Relaxed structures from a DFT study of an adlayer of CH on Si-terminated Mo3Si(110)

They can include metastable forms and reference structures, such as a clean host or a free molecule. Learned potentials proposed many of the starting structures, and made any amorphous part.

A slab (C12H12Mo48Si24), relaxed in rev-vdW-DF2 with the first 32 atoms held:
96
Lattice="11.9807 0 0 -3.9936 11.2955 0 0 0 22.5" pbc="T T F"
Si 5.99 0 6
Si 9.984 1.412 6
Si 1.997 2.824 6
Si 5.99 4.236 6
Si -1.997 5.648 6
Si 1.997 7.06 6
Si 5.99 8.472 6
Si -1.997 9.884 6
Mo 0.499 0.706 6.865
Mo 3.494 0.706 6.865
Mo -0.499 3.53 6.865
Mo 8.486 3.53 6.865
Mo 4.493 6.354 6.865
Mo 7.488 6.354 6.865
Mo 0.499 9.178 6.865
Mo 3.494 9.178 6.865
Mo 7.987 0.706 7.729
Mo 5.99 2.118 7.729
Mo 3.994 3.53 7.729
Mo 1.997 4.942 7.729
Mo 0 6.354 7.729
Mo -1.997 7.766 7.729
Mo 7.987 9.178 7.729
Mo 5.99 10.589 7.729
Mo 1.498 2.118 8.594
Mo 10.483 2.118 8.594
Mo 6.489 4.942 8.594
Mo 9.485 4.942 8.594
Mo 2.496 7.766 8.594
Mo 5.491 7.766 8.594
Mo -1.498 10.589 8.594
Mo 1.498 10.589 8.594
Si 7.972 2.825 9.426
Si 3.998 5.619 9.413
Si 3.994 9.905 9.397
Si -0.009 0.047 9.466
Si 3.974 1.42 9.464
Si -0.008 4.186 9.454
Si 7.97 7.053 9.478
Si -0.004 8.497 9.47
Mo 9.464 0.664 10.345
Mo 6.456 0.761 10.339
Mo -1.461 6.377 10.34
Mo 1.448 6.382 10.282
Mo -2.523 9.142 10.305
Mo 6.532 9.229 10.309
Mo 5.457 3.487 10.357
Mo 2.493 3.61 10.397
Mo 3.987 7.771 11.037
Mo 1.996 0.667 11.092
Mo 10.006 3.433 11.13
Mo 8.025 4.896 11.172
Mo 6.01 6.364 11.221
Mo 2.023 9.185 11.205
Mo 0.025 10.618 11.252
Mo 0.082 2.15 11.691
Mo 0.493 4.905 12.02
Mo 4.4 10.397 12.027
Mo 7.598 2.229 12.051
Mo 3.638 5.179 12.1
Mo 7.631 10.64 12.116
Mo 4.271 2.025 12.162
Mo 8.484 7.725 12.198
Mo -0.521 7.823 12.168
Si 9.991 5.538 12.749
Si 6.279 0.14 12.846
Si 5.864 4.141 12.819
Si 2.012 6.914 12.774
Si 5.907 8.609 12.786
Si -1.93 9.869 12.751
Si 9.685 1.162 12.879
C 2.072 1.621 13.019
C -1.019 3.863 13.024
Si 2.302 3.406 13.08
C 7.624 3.993 13.212
C 6.716 7.039 13.188
C 1.215 8.482 13.169
C 4.546 0.276 13.289
C 11.377 1.01 13.441
C 7.975 0.625 13.641
C 8.477 9.499 13.641
C 4.286 3.654 13.669
C 1.886 5.178 13.67
C -1.962 7.11 13.652
H 1.988 1.056 13.96
H -1.146 3.481 14.046
H 6.735 6.493 14.136
H 1.228 9.101 14.069
H 8.145 4.137 14.166
H 0.028 11.294 14.209
H -0.155 1.123 14.432
H 8.014 0.612 14.739
H -1.964 7.386 14.711
H 8.329 9.377 14.719
H 4.176 3.729 14.76
H 1.92 5.288 14.763

A slab (C12H12Mo48Si24), relaxed in rev-vdW-DF2 with the first 32 atoms held:
96
Lattice="11.9807 0 0 -3.9936 11.2955 0 0 0 22.5" pbc="T T F"
Si 5.99 0 6
Si 9.984 1.412 6
Si 1.997 2.824 6
Si 5.99 4.236 6
Si -1.997 5.648 6
Si 1.997 7.06 6
Si 5.99 8.472 6
Si -1.997 9.884 6
Mo 0.499 0.706 6.865
Mo 3.494 0.706 6.865
Mo -0.499 3.53 6.865
Mo 8.486 3.53 6.865
Mo 4.493 6.354 6.865
Mo 7.488 6.354 6.865
Mo 0.499 9.178 6.865
Mo 3.494 9.178 6.865
Mo 7.987 0.706 7.729
Mo 5.99 2.118 7.729
Mo 3.994 3.53 7.729
Mo 1.997 4.942 7.729
Mo 0 6.354 7.729
Mo -1.997 7.766 7.729
Mo 7.987 9.178 7.729
Mo 5.99 10.589 7.729
Mo 1.498 2.118 8.594
Mo 10.483 2.118 8.594
Mo 6.489 4.942 8.594
Mo 9.485 4.942 8.594
Mo 2.496 7.766 8.594
Mo 5.491 7.766 8.594
Mo -1.498 10.589 8.594
Mo 1.498 10.589 8.594
Si 3.996 5.637 9.413
Si 8.004 7.067 9.447
Si 3.97 9.885 9.437
Si 0.007 0.012 9.482
Si 3.984 1.408 9.484
Si 7.976 2.834 9.456
Si -0.004 4.221 9.455
Si -0.007 8.487 9.478
Mo 9.423 0.684 10.309
Mo 2.526 3.585 10.329
Mo 1.454 6.325 10.296
Mo 6.494 9.223 10.287
Mo 6.483 0.744 10.369
Mo 5.469 3.502 10.36
Mo -1.47 6.396 10.361
Mo -2.545 9.138 10.373
Mo 10.026 3.497 11.112
Mo 6.052 6.348 11.092
Mo 4.066 7.715 11.067
Mo 2.088 0.712 11.211
Mo 0.007 2.038 11.209
Mo 8.024 4.936 11.159
Mo 2.064 9.101 11.2
Mo 0.073 10.523 11.192
Mo 0.524 4.873 12.146
Mo 3.563 5.012 12.071
Mo 4.502 10.401 12.072
Mo 4.509 2.117 12.241
Mo 7.521 2.186 12.168
Mo -0.407 7.687 12.25
Mo 8.486 7.783 12.199
Mo 7.446 10.601 12.193
Si 2.163 7.057 12.75
Si 9.798 1.393 12.823
Si 1.966 2.95 12.821
Si 5.963 4.347 12.826
Si 9.904 5.595 12.805
Si 5.992 8.312 12.773
Si -2.001 9.99 12.83
Si 2.013 11.258 12.868
C -1.145 4.034 13.07
C -0.405 1.154 13.178
C 2.753 1.343 13.2
C 7.738 4.074 13.154
C -0.223 9.606 13.152
C 2.857 9.678 13.199
C 4.401 3.856 13.644
C 0.695 6.467 13.648
C 5.834 9.95 13.617
C 6.068 1.57 13.679
C -2.024 7.179 13.662
C 8.472 9.416 13.657
H -1.103 3.463 14.004
H 0.143 1.292 14.117
H 8.228 4.182 14.131
H 0.287 9.711 14.118
H 2.837 0.837 14.17
H 2.941 9.14 14.152
H 6.096 1.878 14.729
H 4.153 3.781 14.708
H 0.525 6.299 14.716
H -1.99 7.469 14.716
H 8.242 9.286 14.718
H 5.866 10.133 14.697

A slab (C12H12Mo48Si24), relaxed in rev-vdW-DF2 with the first 32 atoms held:
96
Lattice="11.9807 0 0 -3.9936 11.2955 0 0 0 22.5" pbc="T T F"
Si 5.99 0 6
Si 9.984 1.412 6
Si 1.997 2.824 6
Si 5.99 4.236 6
Si -1.997 5.648 6
Si 1.997 7.06 6
Si 5.99 8.472 6
Si -1.997 9.884 6
Mo 0.499 0.706 6.865
Mo 3.494 0.706 6.865
Mo -0.499 3.53 6.865
Mo 8.486 3.53 6.865
Mo 4.493 6.354 6.865
Mo 7.488 6.354 6.865
Mo 0.499 9.178 6.865
Mo 3.494 9.178 6.865
Mo 7.987 0.706 7.729
Mo 5.99 2.118 7.729
Mo 3.994 3.53 7.729
Mo 1.997 4.942 7.729
Mo 0 6.354 7.729
Mo -1.997 7.766 7.729
Mo 7.987 9.178 7.729
Mo 5.99 10.589 7.729
Mo 1.498 2.118 8.594
Mo 10.483 2.118 8.594
Mo 6.489 4.942 8.594
Mo 9.485 4.942 8.594
Mo 2.496 7.766 8.594
Mo 5.491 7.766 8.594
Mo -1.498 10.589 8.594
Mo 1.498 10.589 8.594
Si -0.01 4.235 9.45
Si 3.978 5.63 9.418
Si 7.992 7.073 9.409
Si 0.031 8.496 9.434
Si 7.968 11.27 9.435
Si 3.996 1.394 9.452
Si 7.999 2.849 9.465
Si 4.003 9.884 9.464
Mo 9.457 0.678 10.338
Mo 6.498 0.758 10.347
Mo 5.463 3.483 10.34
Mo -1.418 6.36 10.322
Mo -2.515 9.111 10.316
Mo 2.512 3.555 10.399
Mo 1.473 6.319 10.359
Mo 6.528 9.238 10.374
Mo 5.98 6.363 11.04
Mo 1.934 0.661 11.08
Mo -0.079 2.106 11.083
Mo 8.003 5.003 11.19
Mo 3.978 7.794 11.158
Mo 1.971 9.241 11.209
Mo 10.028 3.585 11.329
Mo -0.078 10.624 11.263
Mo -0.42 7.912 12.035
Mo 7.564 2.197 12.121
Mo 3.608 5.106 12.077
Mo 8.409 7.646 12.089
Mo 4.282 2.177 12.177
Mo 0.601 4.797 12.188
Mo 4.474 10.601 12.228
Mo 7.587 10.537 12.289
Si 6.038 0.078 12.827
C 0.727 1.166 12.834
Si 9.962 1.508 12.8
Si 1.862 2.683 12.845
Si 5.901 4.293 12.78
Si -1.923 5.933 12.832
Si 2.025 6.991 12.808
Si 5.999 8.337 12.796
Si -2.036 9.684 12.83
C 4.228 8.718 13.13
C 4.283 0.348 13.236
C 7.665 4.029 13.158
C 1.201 8.554 13.198
C -1.139 4.389 13.322
C 7.557 0.797 13.645
C 4.304 3.671 13.615
C 2.07 5.296 13.62
C -1.898 7.794 13.583
C 7.515 8.843 13.655
C 6.079 11.222 13.667
H 0.527 0.864 13.875
H 8.207 4.242 14.083
H 3.713 8.56 14.085
H 1.132 9.11 14.139
H 3.751 0.137 14.17
H -1.185 3.824 14.259
H 7.802 0.846 14.71
H 4.083 3.748 14.686
H 2.199 5.106 14.692
H -1.955 7.827 14.68
H 7.792 8.823 14.711
H 5.981 10.968 14.727

A slab (C16H16Mo48Si24), relaxed in rev-vdW-DF2 with the first 32 atoms held:
104
Lattice="11.9807 0 0 -3.9936 11.2955 0 0 0 22.5" pbc="T T F"
Si 5.99 0 6
Si 9.984 1.412 6
Si 1.997 2.824 6
Si 5.99 4.236 6
Si -1.997 5.648 6
Si 1.997 7.06 6
Si 5.99 8.472 6
Si -1.997 9.884 6
Mo 0.499 0.706 6.865
Mo 3.494 0.706 6.865
Mo -0.499 3.53 6.865
Mo 8.486 3.53 6.865
Mo 4.493 6.354 6.865
Mo 7.488 6.354 6.865
Mo 0.499 9.178 6.865
Mo 3.494 9.178 6.865
Mo 7.987 0.706 7.729
Mo 5.99 2.118 7.729
Mo 3.994 3.53 7.729
Mo 1.997 4.942 7.729
Mo 0 6.354 7.729
Mo -1.997 7.766 7.729
Mo 7.987 9.178 7.729
Mo 5.99 10.589 7.729
Mo 1.498 2.118 8.594
Mo 10.483 2.118 8.594
Mo 6.489 4.942 8.594
Mo 9.485 4.942 8.594
Mo 2.496 7.766 8.594
Mo 5.491 7.766 8.594
Mo -1.498 10.589 8.594
Mo 1.498 10.589 8.594
Si -0.005 0.013 9.47
Si 3.98 1.412 9.47
Si 7.982 2.837 9.47
Si -0.014 4.236 9.47
Si 3.989 5.661 9.47
Si 7.973 7.06 9.47
Si -0.005 8.485 9.47
Si 3.98 9.884 9.47
Mo 9.435 0.701 10.332
Mo 6.478 0.755 10.332
Mo 5.441 3.525 10.332
Mo 2.484 3.579 10.332
Mo 1.448 6.349 10.332
Mo -1.509 6.403 10.332
Mo -2.546 9.172 10.332
Mo 6.478 9.226 10.332
Mo 2.111 0.646 11.155
Mo 0.095 2.03 11.155
Mo 10.098 3.47 11.154
Mo 8.082 4.854 11.155
Mo 6.105 6.294 11.154
Mo 4.088 7.678 11.155
Mo 2.111 9.117 11.155
Mo 0.095 10.502 11.155
Mo 4.5 2.123 12.2
Mo 7.486 2.109 12.2
Mo 0.507 4.947 12.2
Mo 3.492 4.933 12.2
Mo -0.501 7.757 12.2
Mo 8.494 7.77 12.2
Mo 4.5 10.595 12.2
Mo 7.486 10.581 12.2
Si 10.009 1.525 12.83
Si 1.899 2.762 12.83
Si 6.016 4.349 12.83
Si 9.886 5.586 12.83
Si 2.022 7.173 12.831
Si 5.892 8.41 12.83
Si -1.971 9.996 12.83
Si 1.899 11.234 12.83
C -0.202 1.156 13.142
C 2.836 1.217 13.143
C -1.158 4.041 13.142
C 7.785 3.98 13.142
C 3.791 6.804 13.143
C 6.829 6.865 13.142
C -0.202 9.628 13.143
C 2.836 9.689 13.143
C 8.515 0.957 13.66
C 5.929 1.536 13.66
C 4.522 3.781 13.66
C 1.936 4.36 13.66
C 0.528 6.605 13.66
C -2.058 7.183 13.66
C 8.515 9.428 13.66
C 5.929 10.008 13.66
H 2.942 0.721 14.115
H 0.301 1.222 14.115
H -1.052 3.544 14.115
H 8.289 4.046 14.115
H 6.935 6.368 14.115
H 4.295 6.87 14.115
H 2.942 9.192 14.115
H 0.302 9.694 14.115
H 8.279 0.802 14.716
H 5.996 1.81 14.716
H 4.286 3.626 14.716
H 2.003 4.635 14.716
H 0.292 6.449 14.716
H -1.991 7.458 14.716
H 8.279 9.273 14.716
H 5.997 10.282 14.716
